Relaxed structures: R-3m RbLuO2(0001) on Fd-3m Si(111)

4 cells of RbLuO2(0001) on 3 of Si(111), with [11-20] along [1-21]; the film is strained by −1.2% and −1.2% in the plane and +0.5% along its normal. The learned potential PET-MAD placed the film on the substrate, for up to three pairs of terminations. DFT then relaxed up to 6 Å on each side of the interface, with the rest of the substrate held and the rest of the film rigid, and the same atoms of each slab alone.

The interface (3 H, 12 Lu, 24 O, 12 Rb and 48 Si atoms), relaxed in r2SCAN+rVV10:
99
Lattice="0 6.6516 0 -5.7604 -3.3258 0 0 0 60.48" pbc="T T F"
H -3.829 0.006 7.117
H -5.749 3.332 7.117
H -1.909 3.332 7.117
Si -3.832 0.004 8.611
Si -5.752 3.33 8.611
Si -1.911 3.33 8.611
Si -5.753 1.111 9.367
Si -1.913 1.111 9.367
Si -3.833 4.437 9.367
Si -5.751 1.112 11.716
Si -1.911 1.112 11.716
Si -3.831 4.438 11.716
Si -5.751 -1.106 12.495
Si -3.831 2.22 12.495
Si -1.911 5.546 12.495
Si -1.92 -1.109 14.842
Si -3.84 2.217 14.842
Si 0 2.217 14.842
Si -3.84 0 15.626
Si 0 0 15.626
Si -1.92 3.326 15.626
Si -3.84 0 17.977
Si 0 0 17.977
Si -1.92 3.326 17.977
Si -3.84 -2.217 18.761
Si -1.92 1.109 18.761
Si 0 4.434 18.761
Si -3.84 -2.217 21.113
Si -1.92 1.109 21.113
Si 0 4.434 21.113
Si -1.92 -1.109 21.897
Si -3.84 2.217 21.897
Si 0 2.217 21.897
Si -1.92 -1.109 24.249
Si -3.84 2.217 24.249
Si 0 2.217 24.249
Si -3.84 0 25.033
Si 0 0 25.033
Si -1.92 3.326 25.033
Si -3.841 -0.001 27.392
Si -1.93 3.322 27.393
Si -0.006 6.637 27.395
Si -3.848 -2.22 28.168
Si -1.924 1.104 28.175
Si -0.006 4.422 28.179
Si -3.957 -2.162 30.552
Si -1.813 1.15 30.564
Si -0.012 4.284 30.568
Si -3.849 2.202 30.911
Si -1.923 5.524 30.995
Si -0.007 2.193 31.687
Rb -3.186 0.321 34.262
Rb -2.908 3.647 34.266
O -2.041 1.974 36.239
O -2.039 5.3 36.23
O -4.827 0.312 36.329
O -4.802 3.634 36.304
Lu -1.01 0.311 37.257
Lu -1.014 3.636 37.294
Lu -3.909 -1.355 37.392
Lu -3.909 1.977 37.395
O -2.914 0.309 38.504
O -0.091 1.97 38.464
O -2.921 3.638 38.515
O -0.093 5.304 38.466
Rb -4.864 0.31 40.581
Rb -1.984 1.973 40.581
Rb -4.864 3.635 40.581
Rb -1.984 5.298 40.581
O -3.904 -1.353 42.696
O -1.023 0.31 42.696
O -3.904 1.973 42.696
O -1.023 3.636 42.696
Lu -2.944 0.31 43.821
Lu -0.064 1.972 43.821
Lu -2.944 3.635 43.821
Lu -0.064 5.298 43.821
O -4.864 0.31 44.947
O -1.984 1.973 44.947
O -4.864 3.636 44.947
O -1.984 5.298 44.947
Rb -3.904 -1.353 47.06
Rb -1.024 0.31 47.06
Rb -3.904 1.973 47.06
Rb -1.024 3.635 47.06
O -2.968 0.307 49.115
O -0.041 1.97 49.148
O -2.968 3.633 49.115
O -0.041 5.296 49.148
Lu -1.974 1.97 50.253
Lu -1.974 5.296 50.253
Lu -4.881 0.306 50.351
Lu -4.881 3.632 50.351
O -3.853 -1.355 51.446
O -1.07 0.308 51.373
O -3.853 1.971 51.446
O -1.07 3.633 51.373
Rb -2.861 0.309 53.334
Rb -2.861 3.635 53.334

The strained slab of R-3m RbLuO2(0001) alone (12 Lu, 24 O and 12 Rb atoms), relaxed in r2SCAN+rVV10:
48
Lattice="0 6.6516 0 -5.7604 -3.3258 0 0 0 33.6" pbc="T T F"
Rb -3.058 0.297 7.376
Rb -3.058 3.623 7.376
O -2.047 1.961 9.171
O -2.047 5.287 9.171
O -4.819 0.299 9.262
O -4.819 3.624 9.262
Lu -1.01 0.299 10.264
Lu -1.01 3.624 10.264
Lu -3.919 -1.364 10.387
Lu -3.919 1.962 10.387
O -0.099 1.962 11.428
O -0.099 5.287 11.428
O -2.918 0.299 11.47
O -2.918 3.624 11.47
Rb -4.867 0.298 13.563
Rb -1.987 1.961 13.563
Rb -4.867 3.624 13.563
Rb -1.987 5.287 13.563
O -3.907 -1.364 15.677
O -1.027 0.299 15.677
O -3.907 1.962 15.677
O -1.027 3.625 15.677
Lu -2.947 0.298 16.802
Lu -0.067 1.961 16.802
Lu -2.947 3.624 16.802
Lu -0.067 5.287 16.802
O -4.867 0.299 17.928
O -1.987 1.962 17.928
O -4.867 3.624 17.928
O -1.987 5.287 17.928
Rb -3.907 -1.365 20.041
Rb -1.027 0.298 20.041
Rb -3.907 1.961 20.041
Rb -1.027 3.624 20.041
O -2.971 0.296 22.096
O -0.044 1.959 22.13
O -2.971 3.622 22.096
O -0.044 5.285 22.13
Lu -1.978 1.959 23.234
Lu -1.978 5.285 23.234
Lu -4.884 0.295 23.332
Lu -4.884 3.621 23.332
O -3.856 -1.366 24.427
O -1.073 0.296 24.354
O -3.856 1.96 24.427
O -1.073 3.622 24.354
Rb -2.865 0.298 26.315
Rb -2.865 3.624 26.315
